Relaxed surfaces of Ni3Ga2Al (P1)

Miller indices refer to the conventional cell with roughly a = 4.6 Å, b = 4.6 Å, c = 13.8 Å, alpha = 90.0°, beta = 89.9°, gamma = 89.9°. A slab's termination, or an adsorbate's site, needn't be the most stable one. Unless it was free, the lattice is the bulk crystal's, which may come from another functional.

A (001) slab (4 Al, 8 Ga and 12 Ni atoms), relaxed in r2SCAN with the first 8 atoms held:
24
Lattice="4.5922 0 0 0.0099 4.5965 0 0 0 26.4397" pbc="T T F"
Ga 3.224 1.4 11.617
Ni 2.324 3.636 11.567
Ga 0.098 3.674 12.497
Ni 0.992 1.327 12.551
Ni 3.295 2.307 13.87
Ga 2.376 4.553 13.946
Al 0.947 2.252 14.798
Ni 0.023 0.004 14.857
Ga 3.187 1.19 7.115
Ni 2.35 3.499 7.236
Ga 0.097 3.663 7.812
Ni 0.943 1.343 7.961
Ni 3.292 2.288 9.303
Al 2.332 4.556 9.383
Ni 4.589 0.006 10.23
Al 0.937 2.266 10.192
Ga 3.25 1.398 16.231
Ni 2.302 3.638 16.205
Ni 1.018 1.35 17.113
Al 0.052 3.684 17.052
Ni 3.263 2.296 18.481
Ga 2.407 4.57 18.648
Ni 0.062 0.127 19.203
Ga 0.915 2.432 19.314

A (106) slab (20 Al, 40 Ga and 60 Ni atoms), relaxed in r2SCAN with the first 36 atoms held:
120
Lattice="4.5965 0 0 -0.0477 30.7984 0 0 0 22.8473" pbc="T T F"
Ni 2.294 0.753 9.654
Ga 1.367 5.985 9.683
Ni 2.295 11.025 9.656
Ga 1.377 16.221 9.666
Ni 2.275 21.274 9.655
Ga 1.366 26.467 9.688
Ni 0.009 0.013 11.119
Ga 3.699 5.075 11.121
Ni 0.001 10.268 11.129
Ga 3.654 15.309 11.107
Ni -0.026 20.532 11.131
Al 3.644 25.592 11.103
Ni 3.62 2.664 11.281
Ni 3.621 12.902 11.273
Ni 3.599 23.178 11.278
Ga 4.483 28.288 11.345
Al 4.551 7.768 11.354
Ga 4.529 18.028 11.366
Al 2.251 9.421 11.488
Al 2.225 19.684 11.49
Ga 2.208 29.974 11.47
Ni 1.337 4.285 11.566
Ni 1.309 14.529 11.558
Ni 1.295 24.784 11.556
Ga 1.377 1.879 11.74
Ni 2.305 6.919 11.712
Ga 1.387 12.115 11.722
Ni 2.285 17.168 11.711
Ga 1.376 22.361 11.745
Ni 2.256 27.445 11.71
Ga 3.709 0.969 13.177
Ni 0.011 6.162 13.185
Ga 3.664 11.203 13.164
Ni -0.016 16.425 13.188
Al 3.654 21.486 13.159
Ni -0.029 26.706 13.175
Al 3.669 2.96 7.012
Ga 3.627 13.251 6.971
Ga 3.61 23.48 6.967
Ga 0.023 5.686 7.193
Ga 2.252 7.363 7.24
Ni 0.001 8.108 7.215
Al 0.007 15.963 7.211
Ni -0.004 18.388 7.225
Ga 0.02 26.25 7.196
Ni 4.549 28.67 7.206
Ni 3.633 0.597 7.3
Ni 3.561 10.931 7.35
Al 2.245 17.594 7.282
Ni 3.608 21.148 7.33
Al 2.212 27.89 7.326
Ga 1.277 10.145 7.427
Ga 1.336 20.364 7.381
Ga 1.317 30.619 7.4
Ni 1.362 2.233 7.501
Ni 1.316 12.559 7.485
Ni 1.316 22.783 7.494
Ni 2.326 4.864 7.651
Ni 2.308 15.122 7.665
Ni 2.311 25.389 7.664
Ni 0.027 4.116 9.029
Ni 0.006 14.369 9.044
Ni -0.021 24.644 9.026
Ga 3.659 9.18 9.086
Ga 3.609 19.416 9.078
Al 3.6 29.702 9.064
Ni 3.617 6.759 9.233
Ni 3.616 16.993 9.218
Ni 3.599 27.272 9.227
Ga 4.55 1.585 9.301
Al 4.564 11.875 9.31
Ga 4.544 22.136 9.323
Ga 2.271 3.277 9.434
Al 2.256 13.514 9.445
Al 2.231 23.787 9.447
Ni 1.326 8.394 9.501
Ni 1.296 18.629 9.499
Ni 1.275 28.89 9.495
Ni 3.63 8.796 13.34
Ni 3.604 19.073 13.344
Ni 3.572 29.364 13.34
Al 4.575 3.673 13.396
Ga 4.556 13.938 13.404
Ga 4.518 24.187 13.39
Al 2.283 5.314 13.532
Al 2.258 15.579 13.535
Ga 2.243 25.871 13.511
Ni 1.349 0.192 13.622
Ni 1.32 10.434 13.619
Ni 1.304 20.689 13.607
Ni 2.33 2.817 13.799
Ga 1.364 8.012 13.755
Ni 2.312 13.068 13.795
Ga 1.352 18.259 13.786
Ni 2.289 23.337 13.81
Ga 1.296 28.571 13.77
Ni 0.041 2.061 15.175
Ni 0.038 12.318 15.16
Ni 0.026 22.576 15.161
Al 3.625 17.355 15.341
Ni 3.597 25.214 15.343
Ni 3.638 4.632 15.353
Ga 3.605 7.049 15.41
Ni 3.615 14.919 15.359
Ni 1.29 6.257 15.491
Ni 1.315 16.522 15.512
Ni 1.326 26.846 15.516
Ga 3.652 27.63 15.484
Al 2.337 1.221 15.63
Ni 2.314 9.071 15.622
Ga 4.567 9.856 15.644
Al 2.334 11.49 15.612
Ni 2.262 19.341 15.644
Ga 4.514 20.083 15.586
Ga 2.334 21.762 15.618
Ni 2.284 29.594 15.618
Al 4.531 30.386 15.562
Ga 1.353 3.936 15.868
Ga 1.34 14.205 15.89
Ga 1.302 24.515 15.881

A (10-6) slab (20 Al, 40 Ga and 60 Ni atoms), relaxed in r2SCAN with the first 36 atoms held:
120
Lattice="4.5965 0 0 0.0708 30.8259 0 0 0 22.8528" pbc="T T F"
Ga 2.246 4.89 9.692
Ni 1.347 10.118 9.653
Al 2.281 15.191 9.698
Ni 1.358 20.4 9.675
Al 2.294 25.47 9.699
Ni 1.384 30.681 9.686
Ni 3.617 0.595 11.138
Ga 4.521 5.8 11.116
Ni 3.63 10.861 11.121
Al 4.581 16.075 11.101
Ni 3.671 21.147 11.149
Ga 4.598 26.363 11.099
Ni 4.606 8.213 11.286
Ga 3.719 13.395 11.342
Ni 4.637 18.503 11.289
Ni 4.65 28.782 11.29
Al 3.672 3.114 11.365
Ga 3.713 23.679 11.376
Ga 1.394 1.458 11.512
Ga 1.387 11.699 11.475
Ga 1.436 21.979 11.51
Ni 2.294 6.597 11.572
Ni 2.334 16.87 11.566
Ni 2.354 27.155 11.58
Ni 1.323 3.962 11.74
Ga 2.255 8.997 11.746
Ni 1.357 14.225 11.708
Ni 1.368 24.507 11.73
Al 2.291 19.298 11.752
Al 2.304 29.577 11.754
Ni 3.627 4.702 13.192
Ga 4.531 9.907 13.171
Ni 3.64 14.968 13.176
Al 4.591 20.182 13.155
Ni 3.681 25.254 13.203
Ga 4.608 30.47 13.154
Al 4.556 7.912 7.003
Ga 4.616 18.209 6.963
Ga 4.648 28.453 6.978
Ni 3.602 2.766 7.221
Ga 1.351 3.502 7.24
Ga 3.587 5.187 7.194
Ni 3.683 13.022 7.2
Ga 3.574 15.45 7.235
Ni 3.682 23.317 7.221
Ga 1.435 24.108 7.237
Ni 4.611 10.265 7.309
Ga 1.417 13.757 7.288
Ni 4.601 20.527 7.345
Al 3.649 25.742 7.251
Ga 2.31 0.735 7.427
Ni 0.099 30.774 7.353
Ni 2.268 8.638 7.506
Al 2.293 11.069 7.506
Ni 2.319 18.915 7.512
Al 2.284 21.357 7.511
Ni 2.37 29.15 7.495
Ni 1.286 6.002 7.66
Ni 1.286 16.261 7.693
Ni 1.356 26.566 7.708
Ni 3.596 6.753 9.028
Ni 3.646 17.03 9.046
Ga 4.548 1.695 9.083
Al 4.599 11.966 9.059
Ga 4.624 22.263 9.072
Ni 3.66 27.32 9.058
Ni 4.593 4.117 9.237
Ni 0.035 14.402 9.237
Ni 4.65 24.69 9.237
Ga 3.682 9.288 9.299
Ga 3.678 19.565 9.341
Al 3.711 29.836 9.324
Ga 1.355 7.595 9.438
Ni 2.292 2.488 9.509
Ni 2.331 12.765 9.505
Ga 1.408 17.872 9.464
Ni 2.348 23.057 9.517
Ga 1.435 28.192 9.47
Ni 0.03 12.314 13.342
Ni 0.055 22.608 13.349
Ni 4.596 2.066 13.352
Al 3.661 7.218 13.404
Ga 3.707 17.497 13.387
Ga 3.703 27.784 13.413
Ga 1.372 5.564 13.55
Ga 1.371 15.802 13.514
Ni 2.29 0.429 13.632
Ni 2.299 10.689 13.616
Ni 2.346 20.969 13.616
Ga 1.419 26.086 13.552
Al 2.273 2.86 13.79
Ni 1.308 8.07 13.833
Ga 2.308 13.107 13.772
Ni 1.349 18.338 13.804
Al 2.327 23.405 13.795
Ni 1.358 28.616 13.822
Ni 3.616 8.798 15.201
Ni 3.595 19.108 15.16
Ni 3.623 29.378 15.194
Ni 4.617 16.468 15.344
Al 4.624 24.305 15.344
Ni 4.604 26.736 15.348
Ga 0.015 3.795 15.409
Ni 4.551 6.208 15.353
Ni 2.336 4.579 15.531
Al 3.688 11.295 15.533
Ga 4.569 14.054 15.481
Ni 2.298 14.832 15.519
Ni 2.346 25.107 15.543
Ga 3.653 1.063 15.589
Ni 1.322 1.794 15.649
Ni 1.333 12.087 15.628
Ga 1.288 19.918 15.618
Ga 3.734 21.611 15.562
Ga 1.323 9.669 15.675
Ni 1.404 22.347 15.653
Ga 1.328 30.194 15.654
Al 2.25 6.932 15.845
Al 2.3 27.459 15.85
Ga 2.319 17.162 15.88

A (010) slab (12 Al, 24 Ga and 36 Ni atoms), relaxed in r2SCAN with the first 24 atoms held:
72
Lattice="4.5922 0 0 -0.0154 13.7914 0 0 0 26.456" pbc="T T F"
Ni 0.965 2.285 11.599
Ga 3.194 3.207 11.634
Ni 0.985 6.906 11.588
Ni 0.971 11.496 11.587
Ga 3.236 7.823 11.665
Ga 3.203 12.431 11.66
Al 0.932 0.055 12.521
Ga 0.901 4.658 12.509
Al 0.926 9.249 12.51
Ni 3.27 0.975 12.57
Ni 3.269 5.576 12.554
Ni 3.274 10.177 12.566
Ni 2.291 3.264 13.879
Al 0.064 6.948 13.939
Ni 2.302 7.872 13.89
Ga 0.077 11.548 13.934
Ni 2.303 12.478 13.897
Ga 0.064 2.328 13.963
Al 2.355 0.912 14.819
Ga 2.357 5.523 14.782
Ga 2.355 10.099 14.812
Ni -0.001 4.595 14.861
Ni 0.012 9.188 14.858
Ni 0.003 13.786 14.869
Ga 3.422 3.178 7.108
Ga 3.373 7.823 7.125
Ga 3.386 12.402 7.107
Ni 1.123 2.333 7.234
Ni 1.073 6.949 7.218
Ni 1.092 11.53 7.212
Al 0.963 0.067 7.84
Ga 0.939 4.687 7.776
Al 0.946 9.261 7.844
Ni 3.259 5.549 7.938
Ni 3.269 0.938 7.975
Ni 3.256 10.153 7.971
Ni 2.312 3.278 9.296
Ni 2.305 7.88 9.33
Ni 2.309 12.49 9.315
Ga 0.06 2.303 9.406
Al 0.05 6.919 9.379
Ga 0.057 11.521 9.386
Al 2.343 0.914 10.212
Ni -0.005 4.577 10.229
Ga 2.337 5.515 10.177
Ni 0.002 9.172 10.239
Ga 2.335 10.098 10.214
Ni 0.001 13.77 10.246
Ni 0.973 2.258 16.236
Ga 3.22 3.192 16.244
Ni 0.988 6.878 16.211
Ni 0.976 11.468 16.214
Ga 3.249 7.81 16.261
Ga 3.225 12.415 16.261
Al 0.947 0.01 17.074
Ni 3.275 0.977 17.139
Ga 0.92 4.619 17.056
Ni 3.263 5.576 17.127
Al 0.929 9.209 17.066
Ni 3.265 10.181 17.134
Ni 2.301 3.246 18.49
Ni 2.308 7.837 18.488
Ni 2.317 12.434 18.507
Al 0.036 6.955 18.617
Ga 0.017 2.349 18.738
Ga 0.051 11.554 18.657
Ni 4.521 0.009 19.224
Ni 4.481 4.632 19.23
Ni 4.478 9.216 19.219
Al 2.21 0.909 19.309
Ga 2.191 5.505 19.337
Ga 2.177 10.071 19.334

A (100) slab (12 Al, 24 Ga and 36 Ni atoms), relaxed in r2SCAN with the first 24 atoms held:
72
Lattice="4.5965 0 0 0.0116 13.7914 0 0 0 26.4505" pbc="T T F"
Ni 0.019 0.008 11.597
Ni 0.012 4.606 11.6
Ni 0.019 9.199 11.582
Ga 3.719 11.467 11.647
Ga 3.682 2.246 11.67
Al 3.692 6.847 11.652
Al 2.263 4.548 12.519
Ga 2.265 9.139 12.489
Al 2.281 13.742 12.515
Ni 1.337 2.301 12.569
Ni 1.343 6.892 12.578
Ni 1.357 11.512 12.552
Ni 3.649 1.319 13.897
Ga 4.566 3.697 13.945
Ni 3.647 5.926 13.891
Ga 4.541 8.274 13.941
Ni 3.64 10.533 13.875
Al 4.581 12.884 13.934
Ga 1.415 1.37 14.802
Ga 1.423 5.978 14.83
Ga 1.396 10.593 14.783
Ni 2.322 3.623 14.868
Ni 2.314 8.223 14.858
Ni 2.334 12.825 14.854
Ga 3.69 2.417 7.126
Ga 3.745 11.641 7.103
Ni 0.003 0.129 7.226
Ni 4.571 4.707 7.217
Al 3.668 6.994 7.167
Ni 4.545 9.314 7.239
Ga 2.212 9.169 7.722
Al 2.244 4.584 7.839
Ni 1.392 11.499 7.947
Al 2.279 13.771 7.85
Ni 1.36 2.294 7.969
Ni 1.336 6.882 7.98
Ni 3.638 1.33 9.333
Ni 3.628 5.927 9.338
Ni 3.619 10.547 9.297
Ga 4.595 3.678 9.4
Ga 4.567 8.264 9.403
Al 0.012 12.879 9.376
Ga 1.415 1.356 10.205
Ni 2.338 3.624 10.245
Ga 1.417 5.969 10.235
Ni 2.327 8.227 10.232
Ga 1.396 10.574 10.179
Ni 2.348 12.819 10.237
Ni 0.05 0.012 16.213
Ni 0.046 4.606 16.225
Ni 0.05 9.197 16.205
Ga 3.732 11.477 16.242
Ga 3.704 2.264 16.268
Al 3.705 6.859 16.254
Ga 2.309 9.151 17.033
Ni 1.341 2.288 17.141
Al 2.309 4.548 17.072
Ni 1.339 6.882 17.148
Ni 1.358 11.499 17.113
Al 2.325 13.744 17.069
Ni 3.692 1.329 18.5
Ni 3.692 5.936 18.486
Ni 3.669 10.541 18.477
Al 4.585 12.85 18.596
Ga 4.554 3.662 18.672
Ga 4.524 8.251 18.668
Ni 2.293 3.499 19.222
Ni 2.264 8.109 19.21
Ni 2.32 12.7 19.22
Ga 1.444 1.187 19.338
Ga 1.452 5.794 19.341
Ga 1.407 10.414 19.31

A (001) slab with H added as an adsorbate (8 Al, 16 Ga, 1 H and 24 Ni atoms), relaxed in r2SCAN with the first 24 atoms held:
49
Lattice="-4.5823 4.5965 0 -4.6021 -4.5965 0 0 0 26.4397" pbc="T T F"
Ga -5.997 1.19 5.865
Ga -1.405 1.19 5.865
Ni -6.845 -1.097 5.986
Ni -2.252 -1.097 5.986
Ga -4.505 -0.933 6.562
Ga -4.495 3.663 6.562
Ni -3.659 -3.253 6.711
Ni -3.649 1.343 6.711
Ni -5.903 -2.308 8.053
Al -6.862 -0.041 8.133
Al -2.27 -0.041 8.133
Ni -5.893 2.288 8.053
Al -3.666 -2.331 8.942
Al -3.656 2.266 8.942
Ni -4.606 -4.591 8.98
Ni -4.596 0.006 8.98
Ni -6.871 -0.96 10.317
Ni -2.279 -0.96 10.317
Ga -5.97 -3.197 10.367
Ga -5.96 1.4 10.367
Ga -4.504 -0.923 11.247
Ga -4.494 3.674 11.247
Ni -3.611 -3.27 11.301
Ni -3.601 1.327 11.301
Ni -5.897 -2.289 12.624
Ni -5.89 2.309 12.627
Ga -6.819 -0.039 12.701
Ga -2.229 -0.041 12.702
Al -3.65 -2.339 13.534
Al -3.64 2.259 13.529
Ni -9.16 0.007 13.575
Ni -4.573 0.015 13.574
Ni -6.885 -0.963 14.943
Ni -2.29 -0.972 14.95
Ga -5.929 -3.208 14.971
Ga -5.918 1.398 14.993
Al -4.542 -0.906 15.782
Ni -3.556 1.354 15.835
Al -4.546 3.675 15.779
Ni -3.576 -3.243 15.851
Ni -5.932 -2.302 17.201
Ga -6.837 -0.064 17.343
Ni -5.926 2.31 17.3
Ga -2.236 -0.024 17.408
Ni -4.571 -4.478 17.916
Ni -4.574 0.174 17.949
Ga -3.635 2.457 18.049
Ga -3.722 -2.158 18.054
H -5.672 1.231 18.504

A (001) slab with H added as an adsorbate (8 Al, 16 Ga, 1 H and 24 Ni atoms), relaxed in r2SCAN with the first 24 atoms held:
49
Lattice="-4.5823 4.5965 0 -4.6021 -4.5965 0 0 0 26.4397" pbc="T T F"
Ga -3.687 -2.165 5.875
Ga -3.677 2.432 5.875
Ni -4.54 -4.469 5.987
Ni -4.53 0.127 5.987
Ga -6.787 -0.027 6.542
Ga -2.195 -0.027 6.542
Ni -5.932 -2.301 6.709
Ni -5.922 2.296 6.709
Ni -3.584 -3.246 8.077
Al -4.551 -0.913 8.137
Ni -3.575 1.35 8.077
Al -4.541 3.684 8.137
Ga -5.944 -3.199 8.959
Ni -6.892 -0.958 8.985
Ni -2.3 -0.958 8.985
Ga -5.934 1.398 8.959
Ni -9.161 0.004 10.332
Ni -4.569 0.004 10.332
Al -3.655 -2.344 10.392
Al -3.646 2.252 10.392
Ga -6.818 -0.043 11.244
Ga -2.226 -0.043 11.244
Ni -5.9 -2.289 11.32
Ni -5.89 2.307 11.32
Ni -3.609 -3.271 12.646
Ni -3.595 1.327 12.644
Ga -4.505 -0.927 12.696
Ga -4.496 3.671 12.699
Ga -5.959 -3.202 13.558
Ni -6.87 -0.964 13.592
Ni -2.283 -0.971 13.59
Ga -5.949 1.393 13.553
Ni -4.585 0.009 14.947
Ni -4.591 -4.579 14.956
Al -3.65 -2.33 15.005
Al -3.638 2.273 14.99
Al -6.863 -0.033 15.786
Al -2.257 -0.047 15.785
Ni -5.893 -2.314 15.874
Ni -5.872 2.282 15.859
Ni -3.647 1.342 17.202
Ni -3.661 -3.264 17.291
Ga -4.548 -0.9 17.327
Ga -4.532 3.659 17.387
Ni -6.873 -1.094 17.918
Ni -2.292 -1.146 17.95
Ga -5.952 1.159 18.062
Ga -1.434 1.179 18.066
H -3.405 -2.187 18.502

A (001) slab with H added as an adsorbate (8 Al, 16 Ga, 1 H and 24 Ni atoms), relaxed in r2SCAN with the first 24 atoms held:
49
Lattice="-4.5823 4.5965 0 -4.6021 -4.5965 0 0 0 26.4397" pbc="T T F"
Ga -5.997 1.19 5.865
Ga -1.405 1.19 5.865
Ni -6.845 -1.097 5.986
Ni -2.252 -1.097 5.986
Ga -4.505 -0.933 6.562
Ga -4.495 3.663 6.562
Ni -3.659 -3.253 6.711
Ni -3.649 1.343 6.711
Ni -5.903 -2.308 8.053
Al -6.862 -0.041 8.133
Al -2.27 -0.041 8.133
Ni -5.893 2.288 8.053
Al -3.666 -2.331 8.942
Al -3.656 2.266 8.942
Ni -4.606 -4.591 8.98
Ni -4.596 0.006 8.98
Ni -6.871 -0.96 10.317
Ni -2.279 -0.96 10.317
Ga -5.97 -3.197 10.367
Ga -5.96 1.4 10.367
Ga -4.504 -0.923 11.247
Ga -4.494 3.674 11.247
Ni -3.611 -3.27 11.301
Ni -3.601 1.327 11.301
Ni -5.9 -2.288 12.62
Ni -5.886 2.305 12.618
Ga -6.82 -0.041 12.704
Ga -2.228 -0.042 12.698
Al -3.649 -2.34 13.541
Al -3.644 2.258 13.544
Ni -9.161 0.007 13.584
Ni -4.573 0.005 13.586
Ni -6.884 -0.955 14.947
Ni -2.285 -0.951 14.927
Ga -5.928 -3.193 14.97
Ga -5.92 1.406 14.979
Al -4.516 -0.919 15.809
Al -4.532 3.707 15.825
Ni -3.577 -3.239 15.869
Ni -3.559 1.356 15.864
Ni -5.947 -2.286 17.194
Ni -5.934 2.294 17.213
Ga -6.796 -0.023 17.394
Ga -2.183 -0.044 17.373
Ni -4.519 0.099 17.96
Ni -4.535 -4.479 18.101
Ga -3.703 2.418 18.087
Ga -3.714 -2.229 18.158
H -4.037 -3.586 19.32
